Relaxed structures from a DFT study of these cases:
- pseudomorphic Ru on Ni(111)
- Ru (P63/mmc)

They can include metastable forms and reference structures, such as a clean host or a free molecule. Learned potentials proposed many of the starting structures, and made any amorphous part.

Whole layers (Ni8Ru, net moment 6 μB), relaxed in r2SCAN+rVV10 with the first 2 atoms held:
9
Lattice="2.4508 0 0 1.2254 2.1224 0 0 0 36" pbc="T T F"
Ni 1.225 0.708 2
Ni 2.451 1.415 4.001
Ni 2.45 0 6.002
Ni 1.225 0.708 8.009
Ni 2.45 1.415 10.01
Ni 2.449 0.001 12.01
Ni 1.224 0.708 14.012
Ni 2.449 1.416 16.034
Ru 2.448 0.001 18.151

Whole layers (Ni8Ru, net moment 6.2 μB), relaxed in r2SCAN+rVV10 with the first 2 atoms held:
9
Lattice="2.4508 0 0 1.2254 2.1224 0 0 0 36" pbc="T T F"
Ni 1.225 0.708 2
Ni 2.451 1.415 4.001
Ni 0.002 0.001 6.002
Ni 1.228 0.71 8.009
Ni 2.455 1.418 10.011
Ni 0.006 0.004 12.011
Ni 1.232 0.712 14.008
Ni 2.459 1.42 16.032
Ru 1.236 0.714 18.157

Whole layers (Ni8Ru, net moment 4.6 μB), relaxed in PBEsol with the first 2 atoms held:
9
Lattice="2.4489 0 0 1.2244 2.1208 0 0 0 35.9719" pbc="T T F"
Ni 1.224 0.707 1.998
Ni 2.449 1.414 3.998
Ni 2.448 0 5.993
Ni 1.224 0.707 7.993
Ni 2.448 1.414 9.993
Ni 2.447 0.001 11.991
Ni 1.223 0.708 13.992
Ni 2.447 1.415 16.014
Ru 2.446 0.001 18.106

Whole layers (Ni8Ru, net moment 4.6 μB), relaxed in rev-vdW-DF2 with the first 2 atoms held:
9
Lattice="2.473 0 0 1.2365 2.1416 0 0 0 36.3262" pbc="T T F"
Ni 1.236 0.714 2.018
Ni 2.473 1.428 4.037
Ni 0 0 6.052
Ni 1.237 0.714 8.072
Ni 2.473 1.428 10.093
Ni 0 0 12.111
Ni 1.237 0.714 14.131
Ni 2.473 1.428 16.172
Ru 0 0 18.279

Whole layers (Ni8Ru, net moment 5 μB), relaxed in RPBE with the first 2 atoms held:
9
Lattice="2.5128 0 0 1.2564 2.1761 0 0 0 36.9108" pbc="T T F"
Ni 1.256 0.725 2.051
Ni 2.513 1.451 4.102
Ni 1.257 2.176 6.149
Ni 1.258 0.725 8.202
Ni 2.515 1.45 10.255
Ni 1.26 2.175 12.306
Ni 1.26 0.724 14.358
Ni 2.517 1.449 16.433
Ru 1.26 2.175 18.558

Whole layers (Ni8Ru2, net moment 6 μB), relaxed in r2SCAN+rVV10 with the first 2 atoms held:
10
Lattice="2.4508 0 0 1.2254 2.1224 0 0 0 36" pbc="T T F"
Ni 1.225 0.708 2
Ni 2.451 1.415 4.001
Ni 1.229 2.12 6.002
Ni 1.234 0.702 8.008
Ni 2.462 1.407 10.009
Ni 1.24 2.112 12.01
Ni 1.243 0.695 14.009
Ni 2.471 1.4 16.028
Ru 1.248 2.106 18.181
Ru 1.248 0.69 20.409

Whole layers (Ni8Ru2, net moment 6.1 μB), relaxed in r2SCAN+rVV10 with the first 2 atoms held:
10
Lattice="2.4508 0 0 1.2254 2.1224 0 0 0 36" pbc="T T F"
Ni 1.225 0.708 2
Ni 2.451 1.415 4.001
Ni 1.226 2.122 6.001
Ni 1.227 0.706 8.008
Ni 2.453 1.413 10.007
Ni 1.228 2.12 12.008
Ni 1.229 0.705 14.006
Ni 2.455 1.412 16.022
Ru 1.23 2.119 18.176
Ru 2.456 1.411 20.404

Whole layers (Ni8Ru2, net moment 4.8 μB), relaxed in PBEsol with the first 2 atoms held:
10
Lattice="2.4489 0 0 1.2244 2.1208 0 0 0 35.9719" pbc="T T F"
Ni 1.224 0.707 1.998
Ni 2.449 1.414 3.998
Ni 2.448 0.001 5.993
Ni 1.222 0.708 7.994
Ni 2.446 1.416 9.995
Ni 2.445 0.003 11.995
Ni 1.22 0.71 13.993
Ni 2.444 1.417 16.015
Ru 2.445 0.003 18.146
Ru 2.446 1.416 20.365

Whole layers (Ni8Ru2, net moment 4.9 μB), relaxed in rev-vdW-DF2 with the first 2 atoms held:
10
Lattice="2.473 0 0 1.2365 2.1416 0 0 0 36.3262" pbc="T T F"
Ni 1.236 0.714 2.018
Ni 2.473 1.428 4.037
Ni 2.472 0.001 6.053
Ni 1.234 0.716 8.073
Ni 2.469 1.431 10.093
Ni 2.468 0.004 12.112
Ni 1.23 0.719 14.129
Ni 2.465 1.434 16.17
Ru 2.464 0.007 18.319
Ru 2.463 1.435 20.546

Whole layers (Ni8Ru2, net moment 5.3 μB), relaxed in RPBE with the first 2 atoms held:
10
Lattice="2.5128 0 0 1.2564 2.1761 0 0 0 36.9108" pbc="T T F"
Ni 1.256 0.725 2.051
Ni 2.513 1.451 4.102
Ni 1.259 2.174 6.148
Ni 1.262 0.722 8.201
Ni 2.52 1.445 10.253
Ni 1.266 2.169 12.304
Ni 1.268 0.716 14.353
Ni 2.527 1.44 16.425
Ru 1.274 2.163 18.6
Ru 2.531 1.437 20.821

Whole layers (Ni8Ru3, net moment 6.2 μB), relaxed in r2SCAN+rVV10 with the first 2 atoms held:
11
Lattice="2.4508 0 0 1.2254 2.1224 0 0 0 36" pbc="T T F"
Ni 1.225 0.708 2
Ni 2.451 1.415 4.001
Ni 2.448 0.002 6.002
Ni 1.22 0.711 8.009
Ni 2.443 1.42 10.011
Ni 2.441 0.006 12.011
Ni 1.214 0.715 14.011
Ni 2.438 1.423 16.023
Ru 2.436 0.009 18.189
Ru 2.436 1.424 20.415
Ru 2.436 0.01 22.633

Whole layers (Ni8Ru3, net moment 6.1 μB), relaxed in r2SCAN+rVV10 with the first 2 atoms held:
11
Lattice="2.4508 0 0 1.2254 2.1224 0 0 0 36" pbc="T T F"
Ni 1.225 0.708 2
Ni 2.451 1.415 4.001
Ni 1.229 2.121 6.001
Ni 1.233 0.704 8.007
Ni 2.462 1.41 10.007
Ni 1.24 2.115 12.006
Ni 1.244 0.699 14.006
Ni 2.474 1.404 16.016
Ru 1.252 2.11 18.186
Ru 2.478 1.402 20.425
Ru 1.254 0.694 22.671

Whole layers (Ni8Ru3, net moment 4.9 μB), relaxed in PBEsol with the first 2 atoms held:
11
Lattice="2.4489 0 0 1.2244 2.1208 0 0 0 35.9719" pbc="T T F"
Ni 1.224 0.707 1.998
Ni 2.449 1.414 3.998
Ni 2.448 0 5.993
Ni 1.224 0.707 7.993
Ni 2.448 1.414 9.993
Ni 2.447 0.001 11.992
Ni 1.223 0.708 13.992
Ni 2.447 1.415 16.005
Ru 2.447 0.001 18.159
Ru 2.447 1.415 20.391
Ru 1.222 0.708 22.631

Whole layers (Ni8Ru3, net moment 4.9 μB), relaxed in rev-vdW-DF2 with the first 2 atoms held:
11
Lattice="2.473 0 0 1.2365 2.1416 0 0 0 36.3262" pbc="T T F"
Ni 1.236 0.714 2.018
Ni 2.473 1.428 4.037
Ni 2.472 0 6.052
Ni 1.236 0.714 8.072
Ni 2.472 1.428 10.093
Ni 2.471 0.001 12.111
Ni 1.234 0.715 14.131
Ni 2.47 1.429 16.163
Ru 2.47 0.002 18.335
Ru 2.47 1.429 20.575
Ru 1.233 0.716 22.825

Whole layers (Ni8Ru3, net moment 5.2 μB), relaxed in RPBE with the first 2 atoms held:
11
Lattice="2.5128 0 0 1.2564 2.1761 0 0 0 36.9108" pbc="T T F"
Ni 1.256 0.725 2.051
Ni 2.513 1.451 4.102
Ni 2.513 0 6.148
Ni 1.256 0.726 8.201
Ni 2.512 1.451 10.253
Ni 2.512 0.001 12.304
Ni 1.256 0.726 14.356
Ni 2.512 1.452 16.421
Ru 2.512 0.001 18.618
Ru 2.512 1.452 20.859
Ru 1.256 0.726 23.107

Whole layers (Ni8Ru, net moment 6.7 μB), relaxed in r2SCAN+rVV10 with the first 2 atoms held:
9
Lattice="2.4508 0 0 1.2254 2.1224 0 0 0 36" pbc="T T F"
Ni 1.225 0.708 2
Ni 2.451 1.415 4.001
Ni 2.451 0 6.003
Ni 1.225 0.708 8.01
Ni 2.45 1.416 10.011
Ni 2.45 0.001 12.012
Ni 1.225 0.709 14.029
Ru 2.448 1.419 16.189
Ni 2.449 0.004 18.332

Whole layers (Ni8Ru, net moment 6.1 μB), relaxed in r2SCAN+rVV10 with the first 2 atoms held:
9
Lattice="2.4508 0 0 1.2254 2.1224 0 0 0 36" pbc="T T F"
Ni 1.225 0.708 2
Ni 2.451 1.415 4.001
Ni 1.227 2.121 6.003
Ni 1.23 0.704 8.009
Ni 2.457 1.409 10.01
Ni 1.233 2.115 12.01
Ni 1.236 0.698 14.028
Ru 2.463 1.404 16.169
Ni 1.237 0.696 18.302

Whole layers (Ni8Ru, net moment 3.9 μB), relaxed in PBEsol with the first 2 atoms held:
9
Lattice="2.4489 0 0 1.2244 2.1208 0 0 0 35.9719" pbc="T T F"
Ni 1.224 0.707 1.998
Ni 2.449 1.414 3.998
Ni 0 0 5.993
Ni 1.224 0.707 7.993
Ni 2.449 1.413 9.993
Ni 1.225 2.12 11.992
Ni 1.225 0.706 14.012
Ru 2.449 1.413 16.129
Ni 1.225 2.12 18.238

Whole layers (Ni8Ru, net moment 3.9 μB), relaxed in rev-vdW-DF2 with the first 2 atoms held:
9
Lattice="2.473 0 0 1.2365 2.1416 0 0 0 36.3262" pbc="T T F"
Ni 1.236 0.714 2.018
Ni 2.473 1.428 4.037
Ni 0 0 6.052
Ni 1.236 0.714 8.072
Ni 2.473 1.428 10.092
Ni 0 0 12.111
Ni 1.236 0.714 14.152
Ru 2.473 1.428 16.282
Ni 0 0 18.41

Whole layers (Ni8Ru, net moment 4 μB), relaxed in RPBE with the first 2 atoms held:
9
Lattice="2.5128 0 0 1.2564 2.1761 0 0 0 36.9108" pbc="T T F"
Ni 1.256 0.725 2.051
Ni 2.513 1.451 4.102
Ni 0 0 6.148
Ni 1.257 0.725 8.201
Ni 2.513 1.451 10.253
Ni 0 0 12.304
Ni 1.257 0.725 14.377
Ru 2.513 1.451 16.528
Ni 0 0 18.675
